Relaxed structures from a DFT study of C on Si's site next to P on Si's site in Si3N4 (P63/m)

They can include metastable forms, forms that only their symmetry keeps from distorting, and reference structures, such as a clean host or a free molecule. Many lattices were held, and may come from another functional. Learned potentials proposed many of the starting structures, and made any amorphous part.

A supercell with the defect (1 C, 48 N, 1 P and 34 Si atoms, net moment 1 μB), relaxed in r2SCAN:
84
Lattice="3.8027 -6.5865 -5.8122 3.8027 6.5865 -5.8122 7.6055 0 5.8122" pbc="T T T"
N 6.58 2.181 -9.468
N 6.265 -1.95 -9.436
N 8.962 1.9 -8.05
Si 5.394 -1.512 -7.991
Si 10.05 -1.204 -7.966
Si 7.393 2.656 -8.021
Si 9.794 1.508 -6.564
Si 7.81 -2.684 -6.512
N 6.229 -1.963 -6.535
N 9.995 -0.215 -6.532
Si 5.196 1.17 -6.538
N 6.598 2.195 -6.547
N 5.161 -4.706 -5.14
Si 3.605 -3.943 -5.113
N 3.805 -2.217 -5.102
N 8.62 -2.186 -5.058
N 11.43 -2.194 -5.078
Si 5.389 -1.521 -5.087
Si 13.028 -1.508 -5.076
Si 10.03 -1.162 -5.077
N 5.214 0.209 -5.087
N 12.806 0.216 -5.086
N 8.967 2.009 -5.103
Si 7.368 2.694 -5.071
N 4.989 4.445 -4.983
N 7.469 4.438 -4.974
C 6.239 5.143 -4.676
Si 6.004 -5.2 -3.712
N 2.395 -0.25 -3.654
N 6.22 6.212 -3.678
N 7.573 -4.432 -3.634
N 10.373 -4.4 -3.641
Si 7.786 -2.705 -3.622
N 6.2 -1.99 -3.625
N 9.988 -0.187 -3.642
Si 5.193 1.152 -3.627
Si 12.783 1.164 -3.637
Si 9.814 1.541 -3.647
N 3.807 2.188 -3.63
N 6.595 2.162 -3.616
N 11.41 2.219 -3.628
Si 4.047 3.91 -3.592
N 10.023 4.626 -3.627
Si 11.185 -3.889 -2.197
N 3.749 -2.169 -2.209
N 8.584 -2.157 -2.171
N 11.392 -2.17 -2.19
Si 5.374 -1.505 -2.176
P 2.437 -1.11 -2.201
Si 10.004 -1.136 -2.187
N 5.238 0.208 -2.18
N 12.817 0.221 -2.179
N 9.006 1.979 -2.178
Si 7.412 2.659 -2.163
N 4.84 4.378 -2.134
N 7.646 4.368 -2.12
Si 9.23 5.067 -2.148
N 2.457 -0.156 -0.995
Si 2.215 1.478 -0.799
Si 8.973 -5.422 -0.732
N 7.581 -4.389 -0.734
N 10.373 -4.398 -0.747
Si 7.763 -2.67 -0.726
N 6.14 -2.007 -0.703
N 10.023 -0.181 -0.734
Si 5.169 1.155 -0.721
Si 9.858 1.557 -0.727
N 3.795 2.199 -0.719
N 6.592 2.161 -0.72
N 11.456 2.263 -0.707
Si 11.748 3.993 -0.672
N 10.123 4.659 -0.697
N 8.599 -2.157 0.704
Si 10.029 -1.179 0.686
N 5.211 0.213 0.731
N 8.995 1.967 0.722
Si 7.401 2.671 0.725
Si 5.302 -1.501 0.756
Si 7.812 -2.651 2.165
Si 5.177 1.15 2.181
Si 9.816 1.521 2.181
N 8.698 -2.13 3.606
N 5.21 0.203 3.638
N 8.971 2.031 3.592

A supercell with the defect (1 C, 48 N, 1 P and 34 Si atoms, net moment 1 μB), relaxed in HSE06:
84
Lattice="3.8027 -6.5865 -5.8122 3.8027 6.5865 -5.8122 7.6055 0 5.8122" pbc="T T T"
N 6.58 2.182 -9.469
N 6.265 -1.951 -9.437
N 8.962 1.9 -8.052
Si 5.394 -1.513 -7.992
Si 10.051 -1.205 -7.968
Si 7.392 2.657 -8.023
Si 9.793 1.509 -6.564
Si 7.811 -2.684 -6.51
N 6.23 -1.962 -6.536
N 9.996 -0.215 -6.533
Si 5.196 1.17 -6.537
N 6.598 2.195 -6.549
N 5.162 -4.706 -5.141
Si 3.605 -3.943 -5.115
N 3.805 -2.218 -5.104
N 8.621 -2.186 -5.057
N 11.431 -2.194 -5.078
Si 5.389 -1.521 -5.088
Si 13.028 -1.509 -5.076
Si 10.032 -1.161 -5.078
N 5.213 0.209 -5.087
N 12.806 0.216 -5.085
N 8.966 2.01 -5.103
Si 7.366 2.695 -5.071
N 4.993 4.442 -4.979
N 7.463 4.44 -4.97
C 6.238 5.133 -4.665
Si 6.004 -5.202 -3.713
N 2.395 -0.25 -3.655
N 6.217 6.208 -3.68
N 7.572 -4.434 -3.633
N 10.372 -4.4 -3.642
Si 7.787 -2.707 -3.622
N 6.201 -1.989 -3.626
N 9.989 -0.186 -3.643
Si 5.192 1.152 -3.627
Si 12.782 1.164 -3.637
Si 9.814 1.543 -3.646
N 3.806 2.187 -3.629
N 6.595 2.162 -3.617
N 11.41 2.221 -3.627
Si 4.048 3.909 -3.591
N 10.022 4.625 -3.628
Si 11.183 -3.887 -2.198
N 3.748 -2.168 -2.212
N 8.584 -2.158 -2.17
N 11.392 -2.169 -2.191
Si 5.374 -1.505 -2.177
P 2.438 -1.108 -2.204
Si 10.004 -1.135 -2.189
N 5.238 0.209 -2.179
N 12.817 0.221 -2.178
N 9.006 1.979 -2.177
Si 7.411 2.659 -2.163
N 4.84 4.379 -2.133
N 7.647 4.367 -2.117
Si 9.231 5.065 -2.147
N 2.463 -0.152 -1
Si 2.216 1.481 -0.801
Si 8.971 -5.423 -0.731
N 7.579 -4.389 -0.734
N 10.372 -4.399 -0.749
Si 7.762 -2.67 -0.725
N 6.138 -2.007 -0.703
N 10.022 -0.18 -0.735
Si 5.167 1.155 -0.721
Si 9.859 1.559 -0.726
N 3.796 2.2 -0.718
N 6.591 2.162 -0.721
N 11.457 2.265 -0.705
Si 11.751 3.993 -0.67
N 10.126 4.658 -0.696
N 8.599 -2.156 0.704
Si 10.029 -1.179 0.684
N 5.211 0.212 0.732
N 8.995 1.967 0.723
Si 7.4 2.672 0.724
Si 5.299 -1.502 0.757
Si 7.813 -2.65 2.166
Si 5.177 1.149 2.181
Si 9.816 1.521 2.181
N 8.698 -2.126 3.608
N 5.21 0.202 3.64
N 8.97 2.032 3.592

A supercell with the defect (1 C, 48 N, 1 P and 34 Si atoms, net moment 1 μB), relaxed in PBEsol:
84
Lattice="3.8027 -6.5865 -5.8122 3.8027 6.5865 -5.8122 7.6055 0 5.8122" pbc="T T T"
N 6.564 2.181 -9.469
N 6.275 -1.959 -9.437
N 8.954 1.905 -8.056
Si 5.4 -1.527 -7.992
Si 10.06 -1.189 -7.976
Si 7.38 2.658 -8.023
Si 9.788 1.523 -6.567
Si 7.825 -2.687 -6.512
N 6.239 -1.972 -6.536
N 10 -0.201 -6.536
Si 5.185 1.158 -6.538
N 6.585 2.195 -6.549
N 5.151 -4.694 -5.141
Si 3.589 -3.939 -5.114
N 3.805 -2.216 -5.1
N 8.634 -2.184 -5.058
N 11.43 -2.194 -5.078
Si 5.396 -1.535 -5.087
Si 13.033 -1.523 -5.077
Si 10.04 -1.149 -5.08
N 5.21 0.197 -5.088
N 12.8 0.203 -5.087
N 8.958 2.025 -5.107
Si 7.352 2.699 -5.073
N 7.459 4.447 -4.971
N 5.008 4.453 -4.983
C 6.245 5.138 -4.662
Si 6 -5.19 -3.717
N 6.228 6.221 -3.699
N 7.573 -4.433 -3.632
N 10.359 -4.4 -3.641
Si 7.803 -2.708 -3.622
N 6.21 -2.001 -3.625
N 2.403 -0.238 -3.645
N 9.992 -0.172 -3.644
Si 5.184 1.14 -3.628
Si 12.772 1.152 -3.637
Si 9.807 1.558 -3.649
N 3.806 2.187 -3.631
N 6.581 2.163 -3.618
N 11.409 2.22 -3.628
Si 4.062 3.908 -3.595
N 10.029 4.614 -3.628
Si 11.169 -3.886 -2.196
N 3.75 -2.171 -2.207
N 8.596 -2.151 -2.17
N 11.392 -2.169 -2.19
Si 5.381 -1.521 -2.176
P 2.446 -1.103 -2.194
Si 10.013 -1.121 -2.188
N 5.235 0.195 -2.18
N 12.813 0.208 -2.179
N 8.997 1.991 -2.178
Si 7.395 2.663 -2.164
N 4.854 4.382 -2.136
N 7.647 4.37 -2.12
Si 9.237 5.052 -2.147
N 2.462 -0.163 -0.961
Si 2.208 1.484 -0.795
Si 8.962 -5.434 -0.732
N 7.58 -4.387 -0.734
N 10.357 -4.398 -0.747
Si 7.777 -2.669 -0.725
N 6.145 -2.022 -0.701
N 10.032 -0.165 -0.733
Si 5.159 1.143 -0.722
Si 9.854 1.575 -0.727
N 3.793 2.196 -0.719
N 6.577 2.16 -0.721
N 11.457 2.267 -0.705
Si 11.766 3.993 -0.671
N 10.135 4.65 -0.697
N 8.611 -2.148 0.704
Si 10.04 -1.164 0.688
N 5.214 0.2 0.73
N 8.986 1.976 0.723
Si 7.386 2.674 0.725
Si 5.305 -1.516 0.757
Si 7.827 -2.652 2.165
Si 5.169 1.138 2.181
Si 9.81 1.532 2.183
N 8.709 -2.127 3.605
N 5.207 0.19 3.638
N 8.961 2.035 3.596

A supercell with the defect (1 C, 48 N, 1 P and 34 Si atoms, net moment 1 μB), relaxed in RPBE:
84
Lattice="3.8027 -6.5865 -5.8122 3.8027 6.5865 -5.8122 7.6055 0 5.8122" pbc="T T T"
N 6.568 2.178 -9.469
N 6.275 -1.954 -9.437
N 8.953 1.901 -8.055
Si 5.4 -1.524 -7.992
Si 10.057 -1.191 -7.973
Si 7.382 2.655 -8.022
Si 9.788 1.521 -6.566
Si 7.823 -2.686 -6.512
N 6.239 -1.968 -6.536
N 9.995 -0.203 -6.535
Si 5.188 1.16 -6.538
N 6.589 2.191 -6.548
N 5.15 -4.702 -5.14
Si 3.592 -3.942 -5.113
N 3.805 -2.217 -5.101
N 8.63 -2.181 -5.058
N 11.43 -2.194 -5.078
Si 5.396 -1.532 -5.088
Si 13.033 -1.519 -5.077
Si 10.037 -1.15 -5.079
N 5.214 0.198 -5.088
N 12.804 0.206 -5.087
N 8.959 2.02 -5.106
Si 7.356 2.697 -5.073
N 7.464 4.445 -4.975
N 4.999 4.457 -4.986
C 6.243 5.146 -4.672
Si 5.999 -5.191 -3.714
N 6.224 6.223 -3.692
N 7.573 -4.433 -3.632
N 10.363 -4.403 -3.641
Si 7.8 -2.707 -3.622
N 6.21 -1.998 -3.626
N 2.398 -0.237 -3.649
N 9.987 -0.175 -3.644
Si 5.187 1.141 -3.628
Si 12.775 1.153 -3.637
Si 9.807 1.555 -3.649
N 3.807 2.188 -3.631
N 6.587 2.158 -3.618
N 11.409 2.22 -3.629
Si 4.06 3.91 -3.595
N 10.03 4.618 -3.628
Si 11.172 -3.888 -2.196
N 3.751 -2.173 -2.207
N 11.392 -2.169 -2.19
N 8.592 -2.147 -2.171
Si 5.381 -1.519 -2.176
P 2.442 -1.102 -2.194
Si 10.011 -1.123 -2.188
N 5.241 0.197 -2.18
N 12.817 0.21 -2.179
N 8.998 1.986 -2.178
Si 7.399 2.661 -2.164
N 4.85 4.384 -2.136
N 7.647 4.37 -2.118
Si 9.237 5.055 -2.147
N 2.457 -0.165 -0.958
Si 2.208 1.481 -0.795
Si 8.965 -5.433 -0.732
N 7.581 -4.387 -0.735
N 10.361 -4.401 -0.747
Si 7.775 -2.668 -0.726
N 6.145 -2.019 -0.702
N 10.027 -0.167 -0.734
Si 5.163 1.144 -0.722
Si 9.854 1.571 -0.727
N 3.793 2.196 -0.718
N 6.582 2.156 -0.721
N 11.456 2.266 -0.705
Si 11.761 3.994 -0.671
N 10.135 4.656 -0.697
N 8.606 -2.145 0.703
Si 10.037 -1.166 0.687
N 5.219 0.201 0.73
N 8.986 1.972 0.723
Si 7.389 2.672 0.725
Si 5.307 -1.514 0.756
Si 7.824 -2.651 2.164
Si 5.171 1.139 2.18
Si 9.811 1.531 2.182
N 8.702 -2.127 3.605
N 5.211 0.192 3.638
N 8.962 2.033 3.596
